Relaxed structures from a DFT study of an adatom of Y on free-standing monolayer 2H-MoTe2

They can include metastable forms and reference structures, such as a clean host or a free molecule. Learned potentials proposed many of the starting structures, and made any amorphous part.

A slab (Mo36Te72Y, charge -1), relaxed in HSE06:
109
Lattice="21.0747 0 0 -10.5374 18.2512 0 0 0 20" pbc="T T F"
Te 3.489 2.029 7.23
Te 7.009 2.026 7.224
Te 10.545 2.026 7.208
Te 14.078 2.038 7.228
Te -0.014 2.095 7.205
Te 17.57 2.103 7.161
Te -1.759 5.101 7.235
Te 1.759 5.09 7.225
Te 5.265 5.065 7.206
Te 8.782 5.062 7.203
Te 12.298 5.068 7.201
Te 15.807 5.089 7.207
Te -3.507 8.132 7.197
Te -0.002 8.127 7.2
Te 3.506 8.118 7.199
Te 7.022 8.104 7.208
Te 10.543 8.099 7.199
Te 14.062 8.108 7.202
Te 5.256 11.147 7.203
Te 8.787 11.138 7.221
Te 12.317 11.129 7.221
Te -5.256 11.15 7.197
Te -1.758 11.164 7.202
Te 1.747 11.156 7.205
Te 10.588 14.12 7.168
Te -7.013 14.176 7.206
Te -3.526 14.207 7.223
Te -0.007 14.204 7.206
Te 3.488 14.183 7.187
Te 7.007 14.166 7.218
Te -5.296 17.246 7.22
Te -1.763 17.243 7.205
Te 1.764 17.238 7.206
Te -8.858 17.227 7.347
Te 5.304 17.232 7.26
Te 8.793 17.207 7.376
Mo 3.538 0.029 9.035
Mo 14.035 0.005 8.999
Mo 17.518 0.212 9.027
Mo 8.785 3.039 8.993
Mo 1.758 3.068 9.022
Mo 5.248 3.052 9.009
Mo 12.3 3.051 8.993
Mo 15.846 3.082 9.01
Mo 19.287 3.064 9.02
Mo -3.533 6.128 8.996
Mo 0.009 6.127 9.006
Mo 3.529 6.104 8.995
Mo 7.024 6.071 8.99
Mo 10.54 6.077 8.989
Mo 14.049 6.088 8.992
Mo -5.258 9.133 8.991
Mo -1.754 9.14 8.992
Mo 1.748 9.13 8.991
Mo 5.255 9.122 8.988
Mo 8.79 9.101 8.99
Mo 12.306 9.095 8.992
Mo 7.005 12.127 8.999
Mo 10.563 12.133 9.008
Mo -6.984 12.153 9.001
Mo -3.513 12.162 8.994
Mo -0.009 12.174 8.991
Mo 3.494 12.167 8.993
Mo 8.865 14.96 9.025
Mo 5.207 15.139 9.009
Mo 12.303 15.054 9.029
Mo -5.289 15.22 9.01
Mo -1.757 15.22 8.994
Mo 1.752 15.205 8.994
Mo -3.518 18.24 9.001
Mo -0.002 18.247 8.991
Mo -0.009 0.227 9.09
Te -8.784 17.185 10.741
Te 8.715 17.154 10.674
Te 3.505 2.047 10.82
Te 7.024 2.029 10.777
Te 10.545 2.026 10.775
Te 14.064 2.039 10.773
Te -1.773 5.131 10.777
Te 1.777 5.124 10.788
Te 5.273 5.081 10.789
Te 8.784 5.065 10.776
Te 12.294 5.071 10.78
Te 15.8 5.105 10.792
Te -3.51 8.139 10.787
Te -0.002 8.142 10.793
Te 3.51 8.126 10.782
Te 7.021 8.105 10.769
Te 10.542 8.096 10.78
Te 14.062 8.108 10.78
Te -5.249 11.142 10.792
Te 5.25 11.138 10.781
Te 8.779 11.122 10.775
Te 12.323 11.113 10.778
Te -1.755 11.164 10.782
Te 1.745 11.156 10.777
Te -6.988 14.149 10.822
Te 6.985 14.135 10.804
Te -3.512 14.199 10.775
Te -0.007 14.2 10.779
Te 3.474 14.174 10.81
Te -5.256 17.239 10.808
Te -1.752 17.24 10.784
Te 1.755 17.237 10.782
Te 5.265 17.232 10.76
Te 17.563 2.114 10.888
Te -0.003 2.198 10.935
Te 10.587 14.086 10.879
Y 20.966 0.011 12.839

A slab (Mo36Te72Y, charge -2, net moment 3 μB), relaxed in r2SCAN+rVV10:
109
Lattice="21.2375 0 0 -10.6187 18.3922 0 0 0 20" pbc="T T F"
Te 3.589 2.072 7.195
Te 17.648 2.07 7.199
Te -0.001 8.2 7.247
Te 10.616 14.249 7.198
Te -3.517 14.291 7.247
Te 3.516 14.292 7.25
Te 7.078 2.049 7.292
Te 10.618 2.037 7.274
Te 14.158 2.049 7.293
Te -1.759 5.097 7.332
Te 1.759 5.098 7.33
Te 5.314 5.105 7.292
Te 8.85 5.11 7.271
Te 12.386 5.11 7.27
Te 15.923 5.105 7.292
Te -3.534 8.175 7.272
Te 3.532 8.175 7.273
Te 7.073 8.177 7.275
Te 10.618 8.172 7.27
Te 14.163 8.177 7.276
Te -5.306 11.245 7.272
Te -1.771 11.239 7.277
Te 1.769 11.239 7.275
Te 5.304 11.244 7.273
Te 8.854 11.237 7.294
Te 12.382 11.237 7.292
Te -7.084 14.321 7.333
Te -0.001 14.304 7.275
Te 7.08 14.317 7.328
Te -5.324 17.366 7.33
Te -1.773 17.363 7.273
Te 1.77 17.364 7.273
Te 5.32 17.365 7.328
Te 0 2.058 7.415
Te -8.836 17.363 7.415
Te 8.834 17.361 7.418
Mo 7.109 0.009 9.075
Mo 14.127 0.007 9.075
Mo 3.601 0.198 9.109
Mo 17.63 0.192 9.11
Mo 1.972 3.018 9.109
Mo 19.267 3.016 9.11
Mo 5.288 3.053 9.092
Mo 8.859 3.074 9.068
Mo 12.376 3.074 9.068
Mo 15.949 3.054 9.093
Mo 7.091 6.135 9.068
Mo 10.619 6.131 9.065
Mo 14.145 6.134 9.068
Mo 0.001 6.234 9.088
Mo 3.562 6.152 9.075
Mo 17.673 6.153 9.076
Mo -5.299 9.202 9.065
Mo -1.757 9.197 9.068
Mo 1.754 9.2 9.068
Mo 5.299 9.201 9.064
Mo 8.85 9.181 9.068
Mo 12.384 9.183 9.069
Mo 7.069 12.231 9.076
Mo 14.165 12.229 9.076
Mo -3.532 12.272 9.068
Mo 0 12.261 9.064
Mo 3.529 12.27 9.068
Mo 10.619 12.286 9.093
Mo 8.982 15.172 9.11
Mo 12.245 15.178 9.11
Mo -5.219 15.277 9.088
Mo -1.774 15.311 9.068
Mo 1.772 15.313 9.068
Mo 5.223 15.277 9.088
Mo -0.001 18.381 9.064
Mo 0 0 9.196
Te -1.781 5.14 10.847
Te 1.781 5.14 10.849
Te -7.058 14.28 10.847
Te 8.727 17.3 10.848
Te -5.276 17.364 10.849
Te 7.099 2.049 10.864
Te 10.617 2.035 10.858
Te 14.137 2.049 10.864
Te 0.001 2.182 10.851
Te 5.324 5.124 10.865
Te 8.854 5.112 10.862
Te 12.382 5.112 10.862
Te 15.913 5.124 10.866
Te -3.538 8.187 10.864
Te -0.001 8.222 10.901
Te 3.536 8.187 10.863
Te 7.071 8.177 10.857
Te 10.618 8.168 10.863
Te 14.164 8.178 10.856
Te -5.298 11.235 10.864
Te -1.768 11.241 10.856
Te 1.766 11.241 10.857
Te 5.295 11.234 10.863
Te 8.842 11.219 10.864
Te 12.393 11.219 10.866
Te -3.498 14.28 10.901
Te -0.001 14.301 10.858
Te 3.497 14.281 10.898
Te 7.054 14.277 10.852
Te -8.728 17.302 10.851
Te -1.76 17.361 10.862
Te 1.758 17.361 10.863
Te 5.272 17.363 10.852
Te 3.608 2.083 11.03
Te 17.628 2.081 11.028
Te 10.616 14.227 11.029
Y 10.616 18.39 12.805

A slab (Mo36Te72Y, charge -2, net moment 1 μB), relaxed in r2SCAN+rVV10:
109
Lattice="21.2375 0 0 -10.6187 18.3922 0 0 0 20" pbc="T T F"
Te 3.596 2.055 7.188
Te 17.64 2.054 7.187
Te 0 8.199 7.238
Te 10.62 14.262 7.209
Te 7.08 2.046 7.291
Te 10.618 2.036 7.267
Te 14.156 2.046 7.29
Te -1.76 5.083 7.333
Te 1.761 5.085 7.332
Te 5.315 5.1 7.284
Te 8.851 5.108 7.264
Te 12.385 5.108 7.264
Te 15.922 5.099 7.283
Te -3.532 8.171 7.266
Te 3.532 8.171 7.267
Te 7.074 8.174 7.271
Te 10.618 8.172 7.264
Te 14.164 8.173 7.27
Te -5.306 11.242 7.266
Te -1.771 11.238 7.272
Te 1.771 11.239 7.272
Te 5.306 11.243 7.266
Te 8.854 11.239 7.285
Te 12.383 11.237 7.285
Te -7.079 14.315 7.315
Te -3.526 14.296 7.255
Te -0.001 14.302 7.268
Te 3.525 14.297 7.255
Te 7.081 14.319 7.318
Te -5.312 17.363 7.311
Te -1.77 17.362 7.269
Te 1.768 17.362 7.27
Te 5.31 17.364 7.311
Te 0 2.057 7.4
Te -8.833 17.371 7.413
Te 8.833 17.373 7.414
Mo 7.108 0 9.071
Mo 14.129 0 9.072
Mo 3.629 0.175 9.103
Mo 17.605 0.175 9.103
Mo 1.976 2.992 9.103
Mo 5.286 3.05 9.087
Mo 15.951 3.049 9.086
Mo 19.258 2.987 9.102
Mo 8.864 3.073 9.064
Mo 12.373 3.073 9.063
Mo 3.568 6.149 9.069
Mo 7.092 6.13 9.062
Mo 10.618 6.131 9.059
Mo 14.145 6.129 9.062
Mo 17.669 6.149 9.068
Mo 0.001 6.237 9.082
Mo -5.298 9.199 9.058
Mo -1.755 9.194 9.062
Mo 1.755 9.195 9.062
Mo 5.298 9.201 9.059
Mo 8.852 9.183 9.062
Mo 12.386 9.182 9.061
Mo 7.071 12.235 9.069
Mo 14.167 12.234 9.069
Mo -3.534 12.268 9.062
Mo 0 12.261 9.06
Mo 3.535 12.269 9.063
Mo 10.619 12.283 9.085
Mo 8.963 15.186 9.102
Mo 12.281 15.184 9.102
Mo -5.246 15.29 9.084
Mo -1.77 15.311 9.064
Mo 1.769 15.31 9.064
Mo 5.242 15.294 9.084
Mo -0.001 18.384 9.061
Mo 0.001 0.016 9.192
Te 0 2.189 10.845
Te -1.784 5.126 10.833
Te 1.784 5.129 10.836
Te 7.073 8.176 10.849
Te 14.165 8.174 10.849
Te 7.057 14.278 10.849
Te 7.101 2.047 10.857
Te 10.618 2.036 10.856
Te 14.136 2.047 10.857
Te 5.325 5.119 10.86
Te 8.855 5.111 10.857
Te 12.382 5.111 10.857
Te 15.912 5.118 10.86
Te -3.537 8.182 10.857
Te 0 8.219 10.899
Te 3.537 8.183 10.857
Te 10.619 8.168 10.856
Te -5.298 11.231 10.858
Te -1.769 11.239 10.851
Te 1.769 11.24 10.85
Te 5.299 11.233 10.858
Te 8.844 11.221 10.858
Te 12.393 11.219 10.857
Te -7.055 14.274 10.852
Te -3.507 14.284 10.884
Te -0.001 14.298 10.856
Te 3.506 14.285 10.885
Te -8.734 17.307 10.852
Te 8.734 17.308 10.854
Te -5.266 17.36 10.858
Te -1.758 17.36 10.859
Te 1.756 17.359 10.859
Te 5.265 17.361 10.86
Te 3.615 2.067 11.026
Te 17.621 2.066 11.027
Te 10.621 14.238 11.002
Y 0.002 0.009 12.813

A slab (Mo36Te72Y, charge -2, net moment 3 μB), relaxed in r2SCAN+rVV10:
109
Lattice="21.2375 0 0 -10.6187 18.3922 0 0 0 20" pbc="T T F"
Te 17.64 2.005 7.217
Te 3.602 2.07 7.159
Te 0.007 8.229 7.212
Te -3.511 14.296 7.235
Te 10.581 14.269 7.206
Te 10.613 2.039 7.263
Te 14.147 2.038 7.277
Te 7.077 2.054 7.289
Te -1.73 5.075 7.337
Te 1.75 5.082 7.345
Te 5.309 5.104 7.283
Te 8.849 5.11 7.262
Te 12.388 5.106 7.262
Te 15.937 5.087 7.275
Te -3.521 8.167 7.263
Te 3.528 8.174 7.269
Te 7.068 8.171 7.27
Te 10.616 8.171 7.259
Te 14.166 8.171 7.269
Te -5.303 11.242 7.258
Te -1.765 11.248 7.267
Te 5.305 11.241 7.261
Te 8.842 11.233 7.276
Te 12.374 11.243 7.279
Te 1.777 11.252 7.267
Te -7.082 14.318 7.308
Te 0.007 14.312 7.262
Te 3.541 14.31 7.264
Te 7.082 14.314 7.298
Te -5.311 17.368 7.316
Te -1.769 17.367 7.263
Te 1.767 17.367 7.263
Te 5.302 17.364 7.282
Te 0.021 2.063 7.389
Te -8.803 17.366 7.398
Te 8.876 17.385 7.367
Mo 7.116 0.007 9.068
Mo 17.637 0.049 9.092
Mo 3.629 0.214 9.097
Mo 1.994 2.971 9.099
Mo 5.277 3.05 9.085
Mo 15.931 3.028 9.074
Mo 19.281 2.963 9.088
Mo 8.864 3.077 9.062
Mo 12.373 3.065 9.058
Mo 7.091 6.13 9.063
Mo 10.619 6.131 9.056
Mo 14.157 6.119 9.054
Mo 17.684 6.138 9.059
Mo 3.567 6.152 9.07
Mo 0.007 6.3 9.075
Mo -5.291 9.2 9.05
Mo -1.742 9.205 9.055
Mo 1.75 9.214 9.06
Mo 5.298 9.205 9.059
Mo 8.847 9.183 9.059
Mo 12.38 9.186 9.055
Mo 7.067 12.242 9.064
Mo 14.165 12.233 9.058
Mo -3.533 12.276 9.054
Mo 0.007 12.276 9.055
Mo 3.545 12.273 9.059
Mo 10.593 12.284 9.074
Mo 12.253 15.182 9.085
Mo -5.22 15.276 9.072
Mo -1.766 15.316 9.058
Mo 1.772 15.326 9.059
Mo 5.283 15.33 9.075
Mo 8.911 15.26 9.085
Mo 0.001 18.385 9.057
Mo 3.519 18.386 9.066
Mo 0.015 0.006 9.168
Te 0.006 2.181 10.826
Te -1.753 5.113 10.809
Te 1.764 5.124 10.819
Te 12.389 5.109 10.849
Te 15.93 5.103 10.849
Te -3.526 8.177 10.845
Te 7.069 8.175 10.849
Te 14.169 8.172 10.836
Te -5.298 11.234 10.848
Te -1.766 11.249 10.841
Te 12.384 11.23 10.845
Te 1.773 11.255 10.848
Te -7.063 14.279 10.833
Te 7.068 14.288 10.849
Te -8.71 17.299 10.808
Te -5.269 17.36 10.842
Te 10.616 2.037 10.853
Te 14.132 2.041 10.854
Te 7.098 2.052 10.853
Te 5.318 5.122 10.862
Te 8.856 5.114 10.857
Te 0.003 8.248 10.914
Te 3.53 8.187 10.855
Te 10.619 8.169 10.852
Te 5.299 11.236 10.859
Te 8.836 11.22 10.855
Te -3.498 14.284 10.888
Te 0.006 14.308 10.852
Te 3.527 14.302 10.865
Te 8.795 17.345 10.907
Te -1.757 17.363 10.857
Te 1.757 17.365 10.857
Te 5.267 17.363 10.871
Te 17.624 2.015 10.963
Te 3.617 2.077 11.045
Te 10.58 14.256 10.97
Y 0.082 0.026 12.841

A slab (Mo36Te72Y, charge -2, net moment 5 μB), relaxed in r2SCAN+rVV10:
109
Lattice="21.2375 0 0 -10.6187 18.3922 0 0 0 20" pbc="T T F"
Te 3.58 2.064 7.198
Te 17.656 2.058 7.2
Te -0.001 8.189 7.235
Te -3.527 14.297 7.236
Te 3.526 14.297 7.239
Te 10.612 14.263 7.2
Te 7.077 2.049 7.271
Te 10.617 2.04 7.25
Te 14.157 2.048 7.271
Te -1.76 5.097 7.301
Te 1.761 5.1 7.299
Te 5.313 5.104 7.27
Te 8.849 5.11 7.251
Te 12.386 5.109 7.25
Te 15.923 5.102 7.27
Te -3.536 8.172 7.252
Te 3.533 8.174 7.253
Te 7.075 8.175 7.252
Te 10.618 8.173 7.25
Te 14.16 8.175 7.253
Te -5.308 11.242 7.252
Te -1.771 11.238 7.253
Te 1.768 11.239 7.251
Te 5.304 11.241 7.251
Te 8.853 11.237 7.271
Te 12.38 11.239 7.27
Te -7.082 14.317 7.299
Te -0.001 14.303 7.25
Te 7.076 14.311 7.293
Te -5.314 17.366 7.293
Te -1.771 17.364 7.252
Te 1.768 17.364 7.251
Te 5.309 17.364 7.29
Te 0.001 2.048 7.396
Te -8.839 17.368 7.396
Te 8.838 17.365 7.394
Mo 8.86 3.072 9.047
Mo 12.375 3.071 9.046
Mo 7.089 6.136 9.047
Mo 10.618 6.131 9.044
Mo 14.147 6.134 9.047
Mo -5.305 9.198 9.042
Mo -1.758 9.198 9.045
Mo 1.755 9.2 9.045
Mo 5.304 9.198 9.042
Mo 8.848 9.182 9.047
Mo 12.386 9.184 9.047
Mo -3.533 12.27 9.044
Mo -0.001 12.261 9.041
Mo 3.529 12.269 9.044
Mo -1.772 15.312 9.044
Mo 1.77 15.313 9.044
Mo -0.001 18.387 9.042
Mo 7.105 0.005 9.053
Mo 14.131 0.003 9.052
Mo 17.619 0.144 9.085
Mo 3.618 0.157 9.087
Mo 1.945 3.041 9.088
Mo 19.294 3.034 9.087
Mo 5.29 3.054 9.07
Mo 15.945 3.051 9.069
Mo 3.557 6.148 9.054
Mo 17.678 6.147 9.053
Mo 0.002 6.205 9.065
Mo 7.069 12.236 9.053
Mo 14.163 12.236 9.053
Mo 10.615 12.284 9.07
Mo 8.939 15.191 9.086
Mo 12.279 15.191 9.087
Mo -5.245 15.296 9.064
Mo 5.25 15.296 9.064
Mo 10.615 18.386 9.188
Te 7.098 2.048 10.842
Te 10.617 2.037 10.838
Te 14.137 2.047 10.841
Te 0.001 2.177 10.845
Te -1.782 5.14 10.832
Te 1.782 5.143 10.836
Te 5.322 5.122 10.843
Te 8.853 5.111 10.839
Te 12.383 5.111 10.839
Te 15.914 5.119 10.843
Te -3.539 8.185 10.839
Te 3.537 8.187 10.839
Te 7.073 8.176 10.838
Te 10.618 8.169 10.84
Te 14.162 8.176 10.836
Te -5.299 11.233 10.839
Te -1.768 11.241 10.833
Te 1.765 11.241 10.835
Te 5.295 11.232 10.839
Te 8.841 11.221 10.842
Te 12.391 11.223 10.843
Te -7.056 14.278 10.833
Te -0.001 14.3 10.835
Te 7.05 14.272 10.838
Te -8.727 17.303 10.84
Te 8.728 17.303 10.846
Te -5.267 17.363 10.84
Te -1.759 17.361 10.838
Te 1.755 17.361 10.839
Te 5.263 17.362 10.841
Te -0.001 8.211 10.867
Te -3.509 14.286 10.865
Te 3.508 14.287 10.862
Te 3.596 2.073 10.981
Te 17.64 2.065 10.977
Te 10.611 14.246 10.977
Y 10.618 18.385 12.802

A slab (Mo36Te72Y, charge +1), relaxed in HSE06:
109
Lattice="21.0747 0 0 -10.5374 18.2512 0 0 0 20" pbc="T T F"
Te -3.517 8.112 7.241
Te 3.519 8.111 7.241
Te 7.029 8.107 7.244
Te 10.538 8.103 7.232
Te 14.048 8.108 7.243
Te -5.266 11.154 7.231
Te -1.757 11.156 7.245
Te 1.759 11.156 7.245
Te 5.268 11.153 7.23
Te 8.788 11.152 7.248
Te 12.289 11.152 7.247
Te 10.539 14.161 7.182
Te 0.002 2.022 7.336
Te 3.519 2.005 7.291
Te 7.026 2.028 7.268
Te 10.538 2.028 7.256
Te 14.051 2.028 7.266
Te 17.559 2.005 7.29
Te -1.766 5.07 7.253
Te 1.769 5.069 7.254
Te 5.272 5.056 7.263
Te 8.783 5.065 7.25
Te 12.294 5.065 7.25
Te 15.805 5.057 7.261
Te 0.001 8.101 7.251
Te -7.034 14.209 7.279
Te -3.517 14.203 7.257
Te 0.001 14.201 7.25
Te 3.519 14.202 7.256
Te 7.036 14.207 7.277
Te -8.799 17.238 7.324
Te -5.271 17.245 7.275
Te -1.76 17.241 7.267
Te 1.761 17.241 7.266
Te 5.273 17.245 7.272
Te 8.802 17.237 7.324
Mo 10.538 0.005 9.049
Mo 8.787 3.043 9.048
Mo 12.291 3.043 9.047
Mo -3.515 6.093 9.042
Mo 0.001 6.068 9.045
Mo 3.518 6.093 9.042
Mo 7.029 6.083 9.038
Mo 10.539 6.086 9.035
Mo 14.048 6.083 9.037
Mo -5.269 9.132 9.028
Mo -1.76 9.123 9.03
Mo 1.763 9.123 9.03
Mo 5.271 9.132 9.028
Mo 8.794 9.116 9.028
Mo 12.283 9.116 9.028
Mo 7.018 12.144 9.028
Mo 14.059 12.144 9.029
Mo -3.52 12.164 9.034
Mo 0.001 12.17 9.033
Mo 3.522 12.164 9.033
Mo 10.539 12.197 9.04
Mo -1.754 15.204 9.046
Mo 1.756 15.204 9.046
Mo 8.89 15.153 9.036
Mo 12.185 15.156 9.037
Mo 7.024 0.007 9.062
Mo 14.053 0.006 9.061
Mo 5.276 3.035 9.067
Mo 15.801 3.035 9.065
Mo 1.798 3.079 9.076
Mo 19.28 3.08 9.075
Mo -5.252 15.233 9.059
Mo 5.255 15.233 9.057
Mo -10.535 18.247 9.137
Mo -7.003 18.239 9.099
Mo 7.004 18.238 9.097
Te 7.044 2.034 10.85
Te 10.539 2.031 10.838
Te 14.033 2.034 10.848
Te 0.002 2.142 10.806
Te 5.279 5.083 10.833
Te 8.787 5.078 10.828
Te 12.291 5.078 10.827
Te 15.798 5.083 10.832
Te -3.52 8.128 10.822
Te 0.001 8.118 10.816
Te 3.522 8.128 10.822
Te 7.031 8.117 10.816
Te 10.539 8.11 10.826
Te 14.047 8.117 10.816
Te -5.268 11.149 10.826
Te 5.27 11.149 10.826
Te 8.782 11.144 10.813
Te 12.295 11.144 10.814
Te -1.756 11.152 10.817
Te 1.759 11.152 10.817
Te -7.044 14.175 10.796
Te -3.507 14.183 10.834
Te 0.001 14.187 10.833
Te 3.51 14.183 10.833
Te 7.044 14.174 10.796
Te -1.746 17.232 10.836
Te 1.749 17.232 10.835
Te 3.531 2.027 10.869
Te 17.546 2.027 10.866
Te -1.775 5.12 10.85
Te 1.778 5.12 10.85
Te 10.538 14.163 10.906
Te -8.747 17.18 10.905
Te -5.231 17.226 10.872
Te 5.233 17.226 10.87
Te 8.747 17.176 10.899
Y -0.002 0.056 12.818

A slab (Mo36Te72Y, net moment 1 μB), relaxed in HSE06:
109
Lattice="21.0747 0 0 -10.5374 18.2512 0 0 0 20" pbc="T T F"
Te 10.584 14.111 7.242
Te 3.493 2.036 7.309
Te 7.011 2.031 7.305
Te 10.544 2.029 7.289
Te 14.073 2.042 7.308
Te -0.016 2.099 7.297
Te 17.566 2.106 7.253
Te -1.765 5.107 7.308
Te 1.763 5.087 7.308
Te 5.268 5.067 7.29
Te 8.782 5.064 7.286
Te 12.295 5.07 7.285
Te 15.802 5.091 7.292
Te -3.511 8.132 7.278
Te -0.002 8.123 7.284
Te 3.509 8.118 7.279
Te 7.024 8.104 7.29
Te 10.542 8.098 7.281
Te 14.058 8.107 7.282
Te -5.258 11.147 7.274
Te 5.258 11.146 7.283
Te 8.787 11.133 7.3
Te 12.314 11.125 7.301
Te -1.758 11.162 7.278
Te 1.749 11.156 7.284
Te -7.013 14.169 7.276
Te -3.527 14.206 7.299
Te -0.006 14.203 7.284
Te 3.492 14.184 7.267
Te 7.009 14.165 7.299
Te -5.292 17.249 7.291
Te -1.761 17.245 7.281
Te 1.763 17.24 7.285
Te 5.298 17.236 7.336
Te -8.853 17.219 7.417
Te 8.787 17.2 7.443
Mo 3.542 0.032 9.107
Mo 14.033 0.009 9.08
Mo 17.517 0.2 9.105
Mo 8.785 3.042 9.076
Mo -1.786 3.09 9.108
Mo 1.76 3.07 9.113
Mo 5.248 3.053 9.094
Mo 12.297 3.053 9.077
Mo 15.837 3.083 9.096
Mo -3.531 6.128 9.08
Mo 0.003 6.113 9.087
Mo 3.529 6.106 9.079
Mo 7.024 6.073 9.075
Mo 10.539 6.077 9.074
Mo 14.046 6.09 9.077
Mo -5.262 9.132 9.072
Mo -1.757 9.139 9.072
Mo 1.752 9.128 9.072
Mo 5.256 9.121 9.071
Mo 8.791 9.1 9.074
Mo 12.304 9.094 9.075
Mo 7.008 12.124 9.079
Mo 10.561 12.134 9.09
Mo -6.986 12.15 9.079
Mo -3.515 12.16 9.071
Mo -0.009 12.172 9.069
Mo 3.498 12.167 9.073
Mo 8.874 14.964 9.102
Mo 12.301 15.044 9.101
Mo 5.211 15.147 9.088
Mo -5.295 15.223 9.083
Mo -1.758 15.222 9.071
Mo 1.753 15.206 9.073
Mo -3.517 18.241 9.079
Mo -0.003 18.249 9.071
Mo -0.014 0.208 9.158
Te -3.514 14.199 10.848
Te 8.704 17.146 10.755
Te -8.767 17.163 10.797
Te 5.257 17.234 10.842
Te 3.511 2.041 10.898
Te 7.028 2.028 10.858
Te 10.543 2.026 10.858
Te 14.054 2.039 10.859
Te -1.779 5.148 10.871
Te 1.78 5.132 10.873
Te 5.275 5.084 10.874
Te 8.784 5.066 10.862
Te 12.292 5.072 10.866
Te 15.795 5.109 10.875
Te -3.513 8.144 10.869
Te -0.002 8.14 10.868
Te 3.512 8.13 10.867
Te 7.022 8.106 10.855
Te 10.542 8.096 10.866
Te 14.059 8.11 10.865
Te -5.249 11.142 10.871
Te 5.251 11.138 10.863
Te 8.779 11.119 10.859
Te 12.323 11.112 10.858
Te -1.756 11.165 10.861
Te 1.746 11.157 10.857
Te -6.986 14.144 10.897
Te 6.988 14.133 10.879
Te -0.008 14.2 10.856
Te 3.476 14.175 10.888
Te -5.251 17.238 10.882
Te -1.751 17.24 10.864
Te 1.752 17.237 10.862
Te 17.554 2.115 10.957
Te -0.015 2.218 10.958
Te 10.587 14.086 10.957
Y 21.035 -0.001 12.758

A slab (Mo36Te72Y, charge -1, net moment 2 μB), relaxed in HSE06:
109
Lattice="21.0747 0 0 -10.5374 18.2512 0 0 0 20" pbc="T T F"
Te 7.028 2.046 7.237
Te 10.543 2.031 7.22
Te 14.059 2.029 7.217
Te 17.578 2.01 7.239
Te 3.553 2.105 7.177
Te -1.743 5.046 7.229
Te 1.774 5.105 7.212
Te 5.277 5.11 7.233
Te 8.788 5.082 7.211
Te 12.302 5.074 7.216
Te 15.82 5.057 7.237
Te -3.51 8.104 7.216
Te 0 8.101 7.236
Te 3.512 8.135 7.208
Te 7.023 8.126 7.216
Te 10.539 8.114 7.214
Te 14.051 8.117 7.219
Te -1.758 11.147 7.217
Te 8.764 11.142 7.219
Te -5.27 11.157 7.219
Te 1.749 11.154 7.215
Te 5.25 11.153 7.21
Te 12.272 11.166 7.24
Te -3.489 14.183 7.199
Te 0.001 14.192 7.219
Te 3.501 14.191 7.212
Te 6.999 14.177 7.245
Te 10.469 14.155 7.177
Te -5.25 17.241 7.245
Te -1.751 17.235 7.216
Te 1.753 17.233 7.212
Te 5.256 17.234 7.24
Te 8.738 17.189 7.224
Te -7.033 14.216 7.267
Te 0.06 1.97 7.365
Te -8.756 17.24 7.383
Mo 7.062 0.006 9.012
Mo 14.026 0.008 9.007
Mo 3.657 0.208 9.042
Mo 12.306 3.047 9.002
Mo 15.813 3.019 9.021
Mo 5.275 3.092 9.021
Mo 8.797 3.064 9.004
Mo 19.28 3.055 9.043
Mo 1.896 3.152 9.043
Mo -3.493 6.086 9.012
Mo 0.006 6.066 9.021
Mo 3.511 6.141 9.015
Mo 7.045 6.111 9.005
Mo 10.542 6.088 9.001
Mo 14.054 6.087 9.004
Mo -5.26 9.123 9.003
Mo -1.763 9.124 9.006
Mo 1.765 9.135 9.006
Mo 5.257 9.138 9.004
Mo 8.78 9.122 9.005
Mo 12.286 9.121 9.006
Mo 6.999 12.13 9.009
Mo 14.054 12.146 9.012
Mo -3.503 12.168 9.006
Mo -0.002 12.162 9.003
Mo 3.5 12.169 9.005
Mo 10.485 12.174 9.023
Mo 12.144 15.051 9.039
Mo -5.181 15.18 9.022
Mo -1.75 15.2 9.006
Mo 1.757 15.205 9.004
Mo 5.23 15.197 9.019
Mo 8.774 15.162 9.031
Mo 0.007 18.245 9.001
Mo 7.011 18.247 9.034
Mo 10.369 18.122 9.104
Te 0.057 2.058 10.742
Te -8.666 17.195 10.695
Te 7.046 2.048 10.786
Te 10.544 2.03 10.782
Te 14.041 2.028 10.801
Te 17.557 2.015 10.832
Te -1.758 5.083 10.819
Te 1.782 5.141 10.84
Te 5.288 5.123 10.793
Te 8.792 5.083 10.794
Te 12.299 5.074 10.788
Te 15.811 5.068 10.787
Te -3.513 8.114 10.796
Te -0.001 8.116 10.786
Te 3.515 8.146 10.807
Te 7.023 8.126 10.792
Te 10.538 8.11 10.792
Te 14.052 8.116 10.788
Te -5.263 11.149 10.793
Te -1.755 11.148 10.792
Te 5.245 11.148 10.8
Te 8.755 11.129 10.805
Te 1.747 11.157 10.794
Te 12.279 11.153 10.786
Te -7.014 14.181 10.779
Te -3.474 14.174 10.824
Te 0.002 14.191 10.789
Te 3.488 14.185 10.806
Te 6.98 14.15 10.792
Te -5.209 17.236 10.806
Te -1.739 17.234 10.795
Te 1.745 17.233 10.794
Te 5.218 17.232 10.797
Te 3.582 2.124 10.9
Te 10.46 14.145 10.896
Te 8.639 17.144 10.949
Y -10.474 18.173 12.823
